Relaxed surfaces of AlSi3Ge8La12 (Amm2)

Miller indices refer to the conventional cell with roughly a = 8.2 Å, b = 13.7 Å, c = 11.5 Å. A slab's termination, or an adsorbate's site, needn't be the most stable one. Unless it was free, the lattice is the bulk crystal's, which may come from another functional.

A (001) slab (2 Al, 16 Ge, 24 La and 6 Si atoms, net moment 3.1 μB), relaxed in RPBE with the first 24 atoms held:
48
Lattice="8.2978 0 0 0 13.879 0 0 0 24.6487" pbc="T T F"
La 2.094 2.334 6.637
La 6.204 2.334 6.637
La 2.094 11.545 6.637
La 6.204 11.545 6.637
La 2.033 6.939 6.652
La 6.265 6.939 6.652
Al 0 0 7.328
Ge 4.149 4.646 7.258
Ge 4.149 9.233 7.258
Si 4.149 0 7.401
Si 0 4.613 7.376
Si 0 9.266 7.376
Ge 2.087 0 9.018
Ge 6.211 0 9.018
Ge 2.046 4.623 9.028
Ge 6.251 4.623 9.028
Ge 2.046 9.256 9.028
Ge 6.251 9.256 9.028
La 0 2.322 9.817
La 4.149 2.309 9.782
La 0 6.939 9.766
La 4.149 6.939 9.802
La 0 11.557 9.817
La 4.149 11.57 9.782
La 2.03 0 12.371
La 6.268 0 12.371
La 2.094 4.613 12.356
La 6.204 4.613 12.356
La 2.094 9.266 12.356
La 6.204 9.266 12.356
Ge 4.149 2.296 13.054
Si 4.149 6.939 13.137
Ge 4.149 11.583 13.054
Si 0 2.32 13.164
Al 0 6.939 13.174
Si 0 11.559 13.164
Ge 2.045 2.313 14.832
Ge 6.253 2.313 14.832
Ge 2.1 6.939 14.825
Ge 6.198 6.939 14.825
Ge 2.045 11.566 14.832
Ge 6.253 11.566 14.832
La 0 0 15.507
La 4.149 0 15.451
La 0 4.609 15.506
La 4.149 4.63 15.484
La 4.149 9.249 15.484
La 0 9.27 15.506

A (001) slab with N added as an adsorbate (2 Al, 16 Ge, 24 La, 1 N and 6 Si atoms, net moment 3.3 μB), relaxed in RPBE with the first 24 atoms held:
49
Lattice="8.2978 0 0 0 13.879 0 0 0 24.6487" pbc="T T F"
La 0 0 6.669
La 4.149 0 6.711
La 0 4.613 6.667
La 4.149 4.632 6.68
La 4.149 9.247 6.68
La 0 9.266 6.667
Ge 2.044 2.315 7.336
Ge 6.254 2.315 7.336
Ge 2.096 6.939 7.349
Ge 6.202 6.939 7.349
Ge 2.044 11.564 7.336
Ge 6.254 11.564 7.336
Si 0 2.329 9.023
Al 0 6.939 9.021
Si 4.149 6.939 9.014
Si 0 11.55 9.023
Ge 4.149 2.298 9.099
Ge 4.149 11.581 9.099
La 2.044 0 9.802
La 6.254 0 9.802
La 2.094 4.615 9.817
La 6.204 4.615 9.817
La 2.094 9.264 9.817
La 6.204 9.264 9.817
La 0 11.559 12.301
La 0 2.303 12.413
La 4.149 2.3 12.391
La 0 6.947 12.384
La 4.149 6.948 12.365
La 4.149 11.569 12.405
Ge 2.045 4.633 13.096
Ge 6.253 4.633 13.096
Ge 2.054 9.265 13.115
Ge 6.244 9.265 13.115
Ge 2.086 13.856 13.193
Ge 6.212 13.856 13.193
Si 0 9.233 14.733
Si 4.149 0.051 14.795
Si 0 4.66 14.764
Al 0 0.161 14.853
Ge 4.149 4.694 14.88
Ge 4.149 9.22 14.855
La 2.13 2.447 15.537
La 6.168 2.447 15.537
La 2.034 6.934 15.493
La 6.264 6.934 15.493
La 1.956 11.605 15.634
La 6.342 11.605 15.634
N 0 12.637 16.105
